Relaxed structures: NaSbO3/PbSn0.5Ti0.5O3 on SrTiO3(001)

Each layer is strained to the substrate's lattice, and an alloy is one ordered cell. In a superlattice, the layers' middles were held while the interfaces relaxed.

A superlattice of the two layers (Na11O72Pb13Sb11Sn6Ti7), relaxed in r2SCAN:
120
Lattice="5.524 0 0 0 5.524 0 -0.0004 -0.139 47.716" pbc="T T T"
Ti 2.746 2.75 0.048
O 3.997 1.23 0.137
O 4.302 3.98 0.136
Na 5.511 2.625 1.848
Na 2.792 5.38 1.845
O 0.439 0.095 1.905
O 2.405 2.826 1.886
O 3.918 1.156 3.479
O 4.374 3.924 3.471
Sb 5.521 0.001 3.816
Sb 2.769 2.762 3.811
O 1.161 1.593 4.139
O 1.603 4.353 4.134
Na 2.719 0.184 5.712
O 3.249 2.645 5.724
Na 0.046 2.947 5.714
O 5.039 5.403 5.727
O 1.167 1.585 7.289
O 1.595 4.347 7.289
Sb 0 0 7.634
Sb 2.762 2.762 7.634
O 3.929 1.177 7.979
O 4.357 3.939 7.979
O 0.491 0.118 9.542
Na 5.479 2.575 9.542
O 2.271 2.88 9.542
Na 2.807 5.337 9.542
O 3.929 1.177 11.106
O 4.357 3.939 11.106
Sb 0 0 11.451
Sb 2.762 2.762 11.451
O 1.167 1.585 11.796
O 1.595 4.347 11.796
Na 2.717 0.187 13.359
O 3.253 2.644 13.359
Na 0.045 2.949 13.359
O 5.033 5.406 13.359
O 1.164 1.586 14.914
O 1.596 4.351 14.943
Sb 5.517 0.003 15.261
Sb 2.761 2.758 15.266
O 3.923 1.172 15.607
O 4.356 3.937 15.613
O 0.459 0.152 17.168
Na 5.488 2.589 17.175
O 2.286 2.834 17.175
Na 2.783 5.333 17.163
O 4.341 3.937 18.742
O 3.893 1.146 18.807
Sb 5.512 -0.008 19.069
Sb 2.751 2.756 19.094
O 1.592 4.362 19.292
O 1.127 1.608 19.423
O 3.077 2.78 21.027
O 5.231 5.387 21.004
Pb 2.743 0.081 21.19
Na 5.521 2.866 21.198
O 1.225 1.607 22.894
O 1.59 4.291 22.985
Sn 5.522 0.012 23.081
Ti 2.776 2.774 23.078
O 3.912 1.225 23.202
O 4.271 3.944 23.224
Pb 2.754 -0.024 25.132
O 2.592 2.742 25.075
Pb 0.039 2.76 25.095
O 0.15 -0.018 25.168
O 4.403 1.542 27.087
O 3.956 4.369 27.108
Ti 0.014 -0.024 27.164
O 1.584 1.084 27.237
Sn 2.763 2.732 27.168
O 1.118 3.916 27.24
Pb 2.799 -0.026 29.218
O 5.422 0.006 29.181
Pb 5.505 2.704 29.219
O 2.858 2.669 29.261
O 1.645 4.284 31.197
Sn 0 -0.053 31.271
O 3.879 1.133 31.345
O 1.184 1.593 31.26
Ti 2.762 2.709 31.271
O 4.34 3.824 31.282
Pb 2.739 -0.089 33.331
Pb 0.022 2.723 33.322
O 2.681 2.769 33.287
O 0.08 5.388 33.366
O 4.407 1.501 35.308
Ti 0 -0.075 35.382
O 1.578 1.041 35.394
Sn 2.762 2.687 35.382
O 3.946 4.333 35.371
O 1.117 3.874 35.456
Pb 2.784 -0.061 37.434
O 5.443 -0.014 37.398
Pb 5.501 2.652 37.442
O 2.842 2.605 37.478
O 1.641 4.243 39.426
Sn 0 -0.095 39.488
O 1.18 1.552 39.473
Ti 2.757 2.665 39.507
O 4.332 3.791 39.531
O 3.883 1.095 39.578
O 2.648 2.703 41.518
Pb 0.026 2.666 41.558
O 0.111 5.384 41.594
Pb 2.738 5.4 41.564
O 4.392 1.439 43.512
O 3.967 4.281 43.526
Ti 5.515 -0.115 43.562
Sn 2.764 2.649 43.629
O 1.548 1.023 43.673
O 1.134 3.861 43.693
Pb 2.769 -0.093 45.678
O 2.961 2.61 45.697
Pb 5.486 2.652 45.68
O 5.334 5.39 45.691
O 1.259 1.372 47.467
O 1.527 4.128 47.468
Sb 0.008 5.374 47.702
